Relaxed crystal structures

Ta9O21(PO4) (I-4), relaxed in r2SCAN+rVV10:
{"group": "I-4", "cell": {"a": 15.576, "c": 3.826}, "sites": [["Ta", "2a", 0, 0, 0], ["Ta", "8g", 0.1069, 0.2199, 0.9923], ["Ta", "8g", 0.115, 0.6719, 0.0019], ["P", "2c", 0, 0.5, 0.25], ["O", "2b", 0, 0, 0.5], ["O", "8g", 0.0093, 0.7206, 0.9923], ["O", "8g", 0.0514, 0.435, 0.4692], ["O", "8g", 0.054, 0.1155, 0.9973], ["O", "8g", 0.1135, 0.2532, 0.4911], ["O", "8g", 0.1444, 0.6553, 0.51], ["O", "8g", 0.1759, 0.7795, 0.0169]]}

SrPt4P6 (C2/c), relaxed in r2SCAN+rVV10:
{"group": "C2/c", "cell": {"a": 8.272, "b": 7.997, "c": 11.462, "beta": 90.68}, "sites": [["Sr", "4e", 0, 0.1005, 0.25], ["Pt", "4a", 0, 0, 0], ["Pt", "4b", 0, 0.5, 0], ["Pt", "8f", 0.2141, 0.2073, 0.7502], ["P", "8f", 0.1097, 0.4795, 0.6947], ["P", "8f", 0.1373, 0.2462, 0.9489], ["P", "8f", 0.2493, 0.3652, 0.447]]}

PtP2 (Pa-3), relaxed in r2SCAN+rVV10:
{"group": "Pa-3", "cell": {"a": 5.712}, "sites": [["Pt", "4a", 0, 0, 0], ["P", "8c", 0.3899, 0.3899, 0.3899]]}

PrAgAsP (Pnma), relaxed in r2SCAN+rVV10:
{"group": "Pnma", "cell": {"a": 21.147, "b": 3.969, "c": 4.013}, "sites": [["Pr", "4c", 0.1176, 0.25, 0.2246], ["Ag", "4c", 0.25, 0.25, 0.7233], ["As", "4c", 0.0016, 0.25, 0.7027], ["P", "4c", 0.3346, 0.25, 0.224]]}

PrAgAsP (Pnma), relaxed in r2SCAN+rVV10:
{"group": "Pnma", "cell": {"a": 21.023, "b": 3.941, "c": 4.096}, "sites": [["Pr", "4c", 0.1109, 0.25, 0.1966], ["Ag", "4c", 0.2509, 0.25, 0.6975], ["P", "4c", 0.0034, 0.25, 0.6639], ["As", "4c", 0.3387, 0.25, 0.1962]]}

PrAgAsP (P21/m), relaxed in r2SCAN+rVV10:
{"group": "P2_1/m", "cell": {"a": 5.746, "b": 5.667, "c": 10.539, "beta": 91.62}, "sites": [["Pr", "2e", 0.9871, 0.25, 0.2349], ["Pr", "2e", 0.4877, 0.75, 0.2149], ["Ag", "4f", 0.2521, 0.0003, 0.4998], ["As", "2e", 0.9919, 0.75, 0.3236], ["As", "2e", 0.4922, 0.25, 0.3205], ["P", "4f", 0.1922, 0.0486, 0.004]]}

Be2SnGeP4 (I-4), relaxed in r2SCAN+rVV10:
{"group": "I-4", "cell": {"a": 5.284, "c": 10.617}, "sites": [["Be", "2a", 0, 0, 0], ["Be", "2c", 0, 0.5, 0.25], ["Sn", "2b", 0, 0, 0.5], ["Ge", "2d", 0, 0.5, 0.75], ["P", "8g", 0.2115, 0.235, 0.1302]]}
